Relaxed point defects in Pd3Se (Cmcm)

Each is one defect in a periodic cell, named by the atoms that it adds and removes. Nearby atoms may have rearranged, and its site needn't be the most stable one. Unless it was free, the lattice is the bulk crystal's, which may come from another functional.

One Se vacancy (Pd48Se15), relaxed in r2SCAN:
63
Lattice="0 11.1715 0 7.6889 -5.5857 -6.2047 -15.3778 -22.3429 0" pbc="T T T"
Pd -3.794 -19.551 -6.189
Pd -7.689 -16.738 -6.156
Pd -3.798 -13.969 -6.2
Pd 3.794 -8.379 -6.189
Pd 3.798 -2.798 -6.2
Pd -7.689 -22.288 -6.059
Pd -9.26 -20.511 -4.654
Pd -6.117 -20.511 -4.654
Se -7.689 -18.619 -4.654
Pd -5.349 -17.727 -4.654
Se -3.858 -15.798 -4.654
Pd -9.192 -14.838 -4.654
Pd -6.186 -14.838 -4.654
Pd -5.494 -12.159 -4.654
Pd -2.297 -12.171 -4.654
Se -3.838 -10.263 -4.654
Pd -1.492 -9.395 -4.654
Pd 1.492 -9.395 -4.654
Se 0 -7.444 -4.654
Pd -2.318 -6.566 -4.654
Pd 2.318 -6.566 -4.654
Se 3.858 -4.626 -4.654
Pd -1.476 -3.829 -4.654
Pd 1.476 -3.829 -4.654
Se 0 -1.832 -4.654
Pd 2.297 -1 -4.654
Pd 5.494 -0.988 -4.654
Se 3.838 0.908 -4.654
Pd 5.349 4.616 -4.654
Pd -7.689 -16.738 -3.151
Pd -7.689 -11.116 -3.248
Pd -3.794 -8.379 -3.118
Pd -3.798 -2.798 -3.107
Pd 3.798 -2.798 -3.107
Pd 0 0.004 -3.055
Pd 3.794 2.792 -3.118
Pd 0 -5.659 -3.029
Pd -9.176 -12.968 -1.855
Pd -6.202 -12.968 -1.855
Se -7.689 -14.887 -1.655
Pd -10.005 -10.191 -1.651
Pd -5.373 -10.191 -1.651
Se -11.538 -17.715 -1.558
Pd -10.017 -15.757 -1.584
Se -7.689 -9.372 -1.592
Pd -9.196 -7.401 -1.589
Pd -6.181 -7.401 -1.589
Se -3.84 -6.544 -1.558
Pd -5.36 -4.585 -1.584
Pd -13.049 -21.343 -1.519
Pd -13.061 -15.777 -1.451
Se -11.529 -12.129 -1.544
Pd -2.316 -4.605 -1.451
Se 0 -3.786 -1.511
Pd -1.507 -1.815 -1.513
Pd 1.507 -1.815 -1.513
Se -3.849 -0.958 -1.544
Pd -2.328 1 -1.519
Se 0 1.87 -1.448
Pd -1.487 3.789 -1.247
Pd 1.487 3.789 -1.247
Pd -7.689 -11.244 -0.074
Pd -7.689 -5.582 -0.048
